Relaxed surfaces of AgInCdS3 (C2221)

Miller indices refer to the conventional cell with roughly a = 17.1 Å, b = 5.8 Å, c = 5.8 Å. A slab's termination, or an adsorbate's site, needn't be the most stable one. Unless it was free, the lattice is the bulk crystal's, which may come from another functional.

A (310) slab (6 Ag, 6 Cd, 6 In and 18 S atoms), relaxed in r2SCAN+rVV10:
36
Lattice="5.7811 0 0 0 12.2231 0 0 0 24.6462" pbc="T T F"
S 1.506 9.017 6.632
S 1.315 4.819 7.061
S 1.511 0.764 7.155
Ag 2.444 6.976 7.621
In 2.559 10.847 7.669
Cd 2.621 2.899 7.826
Ag 0.38 8.88 8.854
In 0.072 4.964 9.145
Cd 0 0.746 9.186
S 4.409 6.966 9.209
S 4.399 10.848 9.268
S 4.489 2.885 9.425
S 1.496 4.882 11.198
In 2.985 6.855 11.234
S 1.544 8.873 11.161
S 1.422 0.687 11.328
Ag 2.868 2.761 11.426
Cd 3.012 10.936 11.424
Ag 5.758 4.768 13.22
Cd 0.121 8.815 13.222
S 4.313 6.842 13.318
In 0.095 0.674 13.412
S 4.387 2.647 13.448
S 4.434 10.878 13.486
S 1.598 4.644 15.221
S 1.519 0.562 15.437
S 1.508 8.904 15.378
In 2.963 2.565 15.501
Cd 2.891 6.783 15.461
Ag 3.271 10.872 15.792
Cd 5.511 4.63 16.82
Ag 5.334 0.552 17.025
In 5.45 8.904 16.977
S 4.401 6.764 17.491
S 4.206 2.709 17.586
S 4.396 10.735 18.014

A (310) slab (6 Ag, 6 Cd, 6 In and 18 S atoms), relaxed in r2SCAN+rVV10:
36
Lattice="5.7811 0 0 0 12.2231 0 0 0 24.651" pbc="T T F"
S 4.53 2.805 6.779
S 4.158 10.969 6.87
S 4.325 6.76 7.211
Cd 5.469 0.644 7.606
Ag 5.362 9.035 7.69
In 5.486 4.722 7.812
Ag 3.207 2.668 8.901
Cd 3.016 10.911 9.064
In 2.895 6.862 9.214
S 1.5 0.763 9.316
S 1.625 4.709 9.293
S 1.5 8.86 9.267
S 4.368 2.633 11.232
S 4.326 6.747 11.241
S 4.404 10.917 11.248
Ag 0.064 4.71 11.335
Cd 0.014 8.815 11.323
In 0.107 0.668 11.366
In 2.997 2.631 13.285
Cd 2.904 6.707 13.328
Ag 2.954 10.812 13.316
S 1.478 0.666 13.419
S 1.514 4.605 13.403
S 1.436 8.775 13.41
S 4.391 2.536 15.335
S 4.391 6.662 15.384
In 0.004 8.66 15.437
S 4.515 10.813 15.357
Cd 0.125 4.611 15.587
Ag 0.316 0.631 15.75
In 2.595 10.8 16.838
Cd 2.579 2.655 17.045
Ag 2.472 6.488 16.961
S 1.434 8.762 17.44
S 1.268 4.553 17.781
S 1.639 0.494 17.872

A (011) slab (10 Ag, 10 Cd, 10 In and 30 S atoms), relaxed in r2SCAN+rVV10:
60
Lattice="8.2393 0 0 0 16.954 0 0 0 22.7644" pbc="T T F"
S 8.057 2.854 6.667
S 4.037 8.466 6.651
S 3.886 14.144 7.074
S 8.137 14.19 7.124
S 4.004 2.767 7.303
S 8.117 8.412 7.262
Cd 1.783 3.871 7.635
Cd 6.168 3.983 7.685
In 5.944 9.423 7.668
Ag 2.138 9.522 7.744
Ag 5.984 15.208 7.777
In 1.916 15.293 7.788
Ag 8.038 1.845 8.948
Ag 3.972 7.46 8.95
Cd 3.986 12.82 9.214
Cd 8.034 12.785 9.204
S 1.997 5.757 9.264
S 6.036 5.838 9.343
In 8.175 7.102 9.342
S 5.995 11.281 9.251
S 1.836 0.201 9.352
S 6.072 0.157 9.385
In 3.983 1.46 9.382
S 1.901 11.365 9.378
S 8.098 2.869 11.323
S 3.899 8.464 11.335
S 3.945 2.869 11.442
Cd 6.021 4.335 11.382
Cd 1.901 4.377 11.382
S 8.144 8.464 11.43
In 1.901 9.94 11.382
Ag 6.021 9.888 11.382
S 4.032 14.179 11.393
S 8.01 14.179 11.371
Ag 1.901 15.577 11.382
In 6.021 15.653 11.382
S 1.967 0.201 13.412
S 5.97 0.157 13.38
In 8.059 1.46 13.382
S 6.006 5.838 13.421
In 3.867 7.102 13.422
S 1.902 11.365 13.386
S 1.806 5.757 13.5
S 6.048 11.281 13.514
Cd 4.008 12.785 13.56
Cd 8.056 12.82 13.55
Ag 4.004 1.845 13.817
Ag 8.07 7.46 13.814
Ag 1.664 9.522 15.02
Ag 6.058 15.208 14.987
In 1.887 15.293 14.976
Cd 2.02 3.871 15.129
Cd 5.874 3.983 15.079
In 6.098 9.423 15.097
S 8.038 2.767 15.462
S 3.925 8.412 15.503
S 3.905 14.19 15.641
S 8.156 14.144 15.69
S 3.985 2.854 16.098
S 8.005 8.466 16.114

A (110) slab (4 Ag, 4 Cd, 4 In and 12 S atoms), relaxed in r2SCAN+rVV10:
24
Lattice="5.7811 0 0 0 8.9708 0 0 0 24.5604" pbc="T T F"
S 1.262 5.846 6.941
S 4.105 8.381 7.94
Ag 5.777 1.051 8.187
Cd 2.702 4.642 8.398
In 0.041 6.759 8.783
S 1.759 2.323 9.085
In 2.971 0.305 9.949
S 4.531 4.961 9.991
S 1.343 7.615 10.767
Cd 0.059 2.979 10.891
Ag 2.888 5.861 11.701
S 4.363 1.152 11.804
S 1.472 3.977 12.756
Ag 5.778 8.238 12.86
Cd 2.949 2.15 13.67
S 4.234 6.485 13.794
S 1.64 0.168 14.569
In 0.08 4.824 14.612
S 4.65 2.806 15.476
In 2.932 7.341 15.778
Cd 5.592 0.487 16.163
Ag 2.887 4.078 16.373
S 1.214 5.718 16.62
S 4.153 8.254 17.62

A (201) slab (6 Ag, 6 Cd, 6 In and 18 S atoms), relaxed in r2SCAN+rVV10 with the first 14 atoms held:
36
Lattice="5.8707 0 0 -2.9353 10.2606 0 0 0 28.2546" pbc="T T F"
S 4.378 0.094 11.502
Ag 0 2.077 11.976
S 4.354 4.071 12.366
Ag 0 6.066 12.755
S -1.493 8.049 13.229
Cd 0 10.052 13.535
S 1.493 1.794 13.996
In 2.935 3.744 14.338
S 1.516 5.7 14.754
In 2.935 7.656 15.169
S 1.493 9.606 15.512
Cd 0 1.348 15.972
S 4.378 3.351 16.278
Ag 0 5.335 16.752
S 4.026 0.748 7.211
Ag 2.872 9.71 7.975
S 4.243 4.656 8.228
Ag -0.405 2.43 8.361
Cd -0.245 6.379 9.17
S -1.305 8.662 9.229
In 3.056 0.458 9.415
S 1.502 2.339 9.943
In 2.986 4.278 10.286
S 1.597 6.294 10.766
Cd 2.957 8.396 11.18
S -1.553 7.332 17.182
Ag 0.215 9.102 17.649
S 1.51 0.916 17.978
Cd 2.927 3.011 18.366
S 1.571 5.06 18.731
In 3.013 7.041 19.32
In 5.508 0.634 19.481
S 1.387 8.857 19.853
Cd -0.354 4.786 20.269
S 4.383 2.545 20.415
S -1.422 6.722 21.195

A (510) slab (8 Ag, 8 Cd, 8 In and 24 S atoms), relaxed in r2SCAN+rVV10:
48
Lattice="5.7811 0 0 0 16.9489 0 0 0 27.5384" pbc="T T F"
S 1.176 3.982 7.527
S 1.495 8.118 8.079
Cd 2.87 2.516 8.236
Ag 2.421 5.896 8.591
S 4.674 1.303 9.119
In 2.549 9.689 9.478
S 1.512 11.891 9.473
In 5.78 3.447 9.653
S 4.394 5.461 10.102
Ag 0.334 7.441 10.185
S 1.276 15.859 10.389
Cd 2.603 13.821 10.644
Ag 2.932 0.709 10.913
S 4.395 9.302 11.025
Cd 5.771 11.398 11.443
S 1.588 2.926 11.497
In 2.957 4.91 12.051
S 4.495 13.431 12.161
S 1.523 6.899 12.42
In 0.086 15.526 12.483
S 4.317 0.4 13.064
Cd 2.983 8.862 13.121
Ag 0.021 2.428 13.441
S 1.442 10.839 13.495
S 4.332 4.423 14.044
Ag 2.911 12.833 14.098
Cd 0.092 6.399 14.417
S 1.426 14.862 14.475
S 4.414 8.362 15.119
In 2.976 16.684 15.055
S 1.604 1.831 15.377
In 0.066 10.351 15.487
S 4.478 12.335 16.041
Cd 2.881 3.863 16.095
S 1.505 5.96 16.514
Ag 0.042 14.552 16.625
Cd 5.493 1.441 16.894
S 4.166 16.351 17.15
Ag 3.225 7.82 17.354
S 1.503 9.801 17.436
In 2.89 11.814 17.885
S 4.402 3.37 18.066
In 5.44 5.572 18.061
S 1.784 13.959 18.419
Ag 5.311 9.365 18.947
Cd 5.76 12.746 19.303
S 4.385 7.143 19.46
S 4.066 11.279 20.011

A (100) slab (4 Ag, 4 Cd, 4 In and 12 S atoms), relaxed in r2SCAN+rVV10:
24
Lattice="5.7811 0 0 0 5.8707 0 0 0 31.2679" pbc="T T F"
Cd 2.891 0 8.261
S 1.137 1.559 8.394
S 4.644 4.312 8.394
Ag 2.891 2.935 9.645
In 0 0 9.965
S 4.266 1.44 11.298
S 1.515 4.431 11.298
Ag 0 2.935 12.687
In 2.891 0 12.763
S 1.472 1.456 14.161
S 4.309 4.414 14.161
Cd 0 0 15.618
Cd 2.891 2.935 15.65
S 4.363 1.479 17.107
S 1.419 4.391 17.107
In 0 2.935 18.505
Ag 2.891 0 18.581
S 1.376 1.496 19.97
S 4.405 4.375 19.97
In 2.891 2.935 21.303
Ag 0 0 21.623
S 4.028 1.376 22.874
S 1.754 4.494 22.874
Cd 0 2.935 23.007

A (201) slab (12 Ag, 12 Cd, 12 In and 36 S atoms), relaxed in r2SCAN+rVV10 with the first 30 atoms held:
72
Lattice="10.6722 0 0 3.2294 11.2885 0 0 0 28.7284" pbc="T T F"
Ag 3.612 5.073 11.587
Ag 5.227 10.717 11.587
S 4.332 0.338 11.976
S 5.946 5.982 11.976
Ag 7.446 3.976 12.366
Ag 9.061 9.62 12.366
S 9.764 4.866 12.839
S 11.378 10.51 12.839
Cd 11.279 2.88 13.146
Cd 12.893 8.524 13.146
S 2.929 3.715 13.606
S 4.544 9.36 13.606
In 4.407 1.792 13.949
In 6.022 7.437 13.949
S 6.678 2.619 14.364
S 8.293 8.263 14.364
In 8.168 0.716 14.78
In 9.783 6.361 14.78
S 10.439 1.567 15.122
S 12.054 7.211 15.122
Cd 2.911 5.273 15.583
Cd 4.526 10.918 15.583
S 3.633 0.514 15.889
S 5.247 6.158 15.889
Ag 6.743 4.177 16.363
Ag 8.358 9.821 16.363
S 9.078 5.086 16.752
S 10.692 10.731 16.752
Ag 10.578 3.08 17.142
Ag 12.193 8.724 17.142
S 2.308 6.645 7.058
Ag 4.438 5.823 7.627
S 4.999 0.328 7.844
S 6.81 5.875 7.882
S 12.124 10.336 8.6
Ag 6.352 10.418 8.572
S 10.409 4.745 8.676
Cd 9.725 9.851 8.749
In 2.576 8.126 8.861
Cd 8.034 4.068 8.983
S 3.699 3.687 9.384
In 1.349 3.255 9.597
S 4.838 9.031 9.692
In 4.949 1.626 9.94
In 6.513 7.229 9.888
S 8.813 8.147 10.318
S 7.288 2.292 10.462
Cd 8.948 0.361 10.714
Cd 10.409 6.249 10.773
S 0.568 1.46 11.043
S 2.074 7.065 11.112
S 3.857 9.63 17.624
S 2.216 4.011 17.668
Cd 3.657 1.908 18.015
Cd 5.35 7.668 17.956
S 6.077 2.678 18.301
S 7.708 8.436 18.387
In 7.632 0.777 18.842
In 9.244 6.526 18.79
S 10 1.458 19.034
In 2.479 5.923 19.139
S 11.417 7.563 19.363
Cd 6.315 4.604 19.786
In 4.028 10.806 19.867
Cd 7.877 10.333 19.968
S 2.917 0.79 20.112
S 4.624 6.389 20.078
Ag 9.419 3.425 20.151
S 8.415 5.426 20.838
S 10.001 11.107 20.906
Ag 11.957 9.752 21.095
S 3.539 9.372 21.663

A (310) slab (10 Ag, 10 Cd, 10 In and 30 S atoms), relaxed in r2SCAN+rVV10 with the first 24 atoms held:
60
Lattice="5.7811 0 0 0 12.2231 0 0 0 32.7891" pbc="T T F"
S 4.272 6.781 13.305
Cd 0 8.789 13.31
S 4.399 10.892 13.342
In 0 0.691 13.363
S 4.336 2.672 13.375
Ag 0 4.755 13.352
S 1.445 0.627 15.343
In 2.891 2.608 15.354
S 1.509 4.63 15.375
Cd 2.891 6.734 15.408
S 1.382 8.741 15.413
Ag 2.891 10.768 15.366
Ag 0 0.525 17.423
S 4.272 2.552 17.376
Cd 0 4.559 17.381
S 4.399 6.662 17.414
In 0 8.685 17.435
S 4.336 10.665 17.446
S 1.509 0.401 19.447
Ag 2.891 6.538 19.437
S 1.445 8.621 19.414
In 2.891 10.602 19.426
Cd 2.891 2.504 19.479
S 1.382 4.511 19.484
S 1.37 9.01 6.647
S 1.431 0.778 7.104
S 1.238 4.852 7.07
Ag 2.382 7.004 7.634
In 2.464 10.852 7.615
Cd 2.534 2.911 7.796
Ag 0.34 8.885 8.921
Cd 5.703 0.748 9.141
In 0.003 4.979 9.16
S 4.334 6.977 9.225
S 4.317 10.853 9.197
S 4.421 2.891 9.373
S 1.41 4.885 11.226
In 2.906 6.851 11.244
S 1.456 8.861 11.232
S 1.345 0.704 11.281
Ag 2.792 2.769 11.349
Cd 2.908 10.937 11.327
Ag 5.683 8.524 21.44
Cd 0.017 0.356 21.462
In 0.015 4.442 21.545
S 4.235 10.589 21.508
S 4.346 2.432 21.558
S 4.3 6.408 21.563
S 1.531 8.401 23.416
S 1.427 0.44 23.592
S 1.443 4.316 23.564
In 2.893 6.313 23.629
Cd 2.813 10.545 23.648
Ag 3.231 2.408 23.868
Cd 5.424 8.382 24.993
In 5.355 0.44 25.175
Ag 5.272 4.289 25.156
S 4.129 6.441 25.719
S 4.321 10.515 25.685
S 4.261 2.283 26.142

A (011) slab (16 Ag, 16 Cd, 16 In and 48 S atoms), relaxed in r2SCAN+rVV10 with the first 42 atoms held:
96
Lattice="8.2393 0 0 0 16.954 0 0 0 28.9431" pbc="T T F"
S 8.108 2.8 11.445
Cd 6.021 4.195 11.382
Cd 1.901 4.282 11.382
S 3.927 8.477 11.416
In 1.901 9.859 11.382
Ag 6.021 9.905 11.382
S 4.024 14.154 11.41
Ag 1.901 15.526 11.382
In 6.021 15.572 11.382
S 6.024 0 13.408
Ag 3.93 1.428 13.442
In 8.049 1.382 13.442
S 5.927 5.677 13.414
Ag 8.049 7.049 13.442
In 3.93 7.095 13.442
S 1.843 11.277 13.379
Cd 3.93 12.672 13.442
Cd 8.049 12.759 13.442
S 1.835 0 13.476
S 1.932 5.677 13.469
S 6.016 11.277 13.505
S 7.991 2.8 15.438
Cd 1.838 4.195 15.501
Cd 5.958 4.282 15.501
S 3.933 8.477 15.467
S 7.983 8.477 15.536
Ag 1.838 9.905 15.501
In 5.958 9.859 15.501
S 3.835 14.154 15.474
S 8.08 14.154 15.529
Ag 5.958 15.526 15.501
In 1.838 15.572 15.501
S 3.925 2.8 15.564
S 1.841 0 17.527
S 1.744 5.677 17.533
S 5.899 11.277 17.498
In 3.866 1.382 17.561
Ag 7.986 1.428 17.561
Ag 3.866 7.049 17.561
In 7.986 7.095 17.561
Cd 7.986 12.672 17.561
Cd 3.866 12.759 17.561
S 8.059 2.778 6.744
S 4.015 8.34 6.714
S 3.891 14.107 7.076
S 8.138 14.108 7.067
S 4.007 2.703 7.209
S 8.103 8.349 7.206
Cd 1.808 3.816 7.643
Cd 6.146 3.928 7.694
In 5.93 9.344 7.665
Ag 2.118 9.446 7.767
Ag 6.012 15.148 7.767
In 1.893 15.226 7.765
Ag 8.039 1.819 9.049
Ag 3.979 7.413 9.055
Cd 8.049 12.694 9.143
S 5.987 11.233 9.212
Cd 3.992 12.794 9.221
S 1.833 0.13 9.335
In 3.987 1.363 9.267
S 1.997 5.698 9.282
In 8.173 7.035 9.283
S 6.088 0.089 9.389
S 6.04 5.762 9.376
S 1.928 11.308 9.386
S 3.933 2.779 11.302
S 8.113 8.45 11.324
S 8.012 14.11 11.294
S 5.995 5.633 17.649
S 1.834 11.256 17.641
S 5.894 16.927 17.619
S 3.84 2.831 19.557
S 3.935 8.607 19.608
S 7.919 8.566 19.554
S 7.967 14.24 19.567
S 8.02 2.756 19.731
Cd 1.776 4.317 19.722
In 1.781 9.84 19.676
S 3.77 14.175 19.662
In 5.834 15.512 19.66
Cd 5.958 4.217 19.8
Ag 5.968 10.296 19.894
Ag 1.789 15.89 19.888
Ag 3.649 0.969 21.176
In 3.874 6.749 21.178
Ag 7.995 6.671 21.176
Cd 7.861 12.405 21.249
In 8.077 0.867 21.278
Cd 3.96 12.293 21.3
S 1.761 11.18 21.734
S 5.904 16.826 21.737
S 1.877 5.63 21.867
S 5.869 5.631 21.876
S 5.948 11.255 22.199
S 1.753 16.817 22.229

A (310) slab (10 Ag, 10 Cd, 10 In and 30 S atoms), relaxed in r2SCAN+rVV10 with the first 24 atoms held:
60
Lattice="5.7811 0 0 0 12.2231 0 0 0 32.7938" pbc="T T F"
S 1.445 0.627 13.31
In 2.891 2.608 13.321
S 1.509 4.63 13.342
Ag 2.891 10.768 13.332
Cd 2.891 6.734 13.374
S 1.382 8.741 13.38
S 4.272 2.552 15.343
Cd 0 4.559 15.348
Ag 0 0.525 15.39
S 4.399 6.662 15.38
In 0 8.685 15.401
S 4.336 10.665 15.413
S 1.509 0.401 17.413
Cd 2.891 2.504 17.446
Ag 2.891 6.538 17.404
S 1.445 8.621 17.381
In 2.891 10.602 17.392
S 1.382 4.511 17.451
Cd 0 0.33 19.419
S 4.272 10.546 19.414
S 4.399 2.433 19.452
In 0 4.456 19.473
S 4.336 6.436 19.484
Ag 0 8.519 19.461
S 4.438 2.818 6.773
S 4.089 10.965 6.847
S 4.266 6.771 7.211
Cd 5.4 0.65 7.548
Ag 5.311 9.047 7.678
In 5.421 4.725 7.8
Ag 3.18 2.684 8.941
Cd 2.964 10.923 9.053
In 2.835 6.868 9.212
S 1.439 0.779 9.25
S 1.567 4.714 9.272
S 1.447 8.872 9.253
S 4.262 6.757 11.243
S 4.34 10.924 11.243
In 0.037 0.68 11.288
S 4.306 2.65 11.273
Ag 5.78 4.728 11.294
Cd 5.73 8.823 11.295
Ag 2.89 2.336 21.5
S 1.415 4.413 21.521
In 2.928 6.383 21.506
Cd 2.839 10.464 21.498
S 1.371 0.306 21.55
S 1.449 8.362 21.551
S 4.458 2.349 23.522
S 4.33 6.285 23.543
S 4.337 10.415 23.54
In 5.725 0.195 23.582
Cd 0.074 8.363 23.741
Ag 0.29 4.379 23.853
In 2.53 2.338 24.994
Ag 2.42 10.24 25.116
Cd 2.51 6.413 25.246
S 1.375 0.292 25.583
S 1.199 8.321 25.947
S 1.547 4.245 26.02
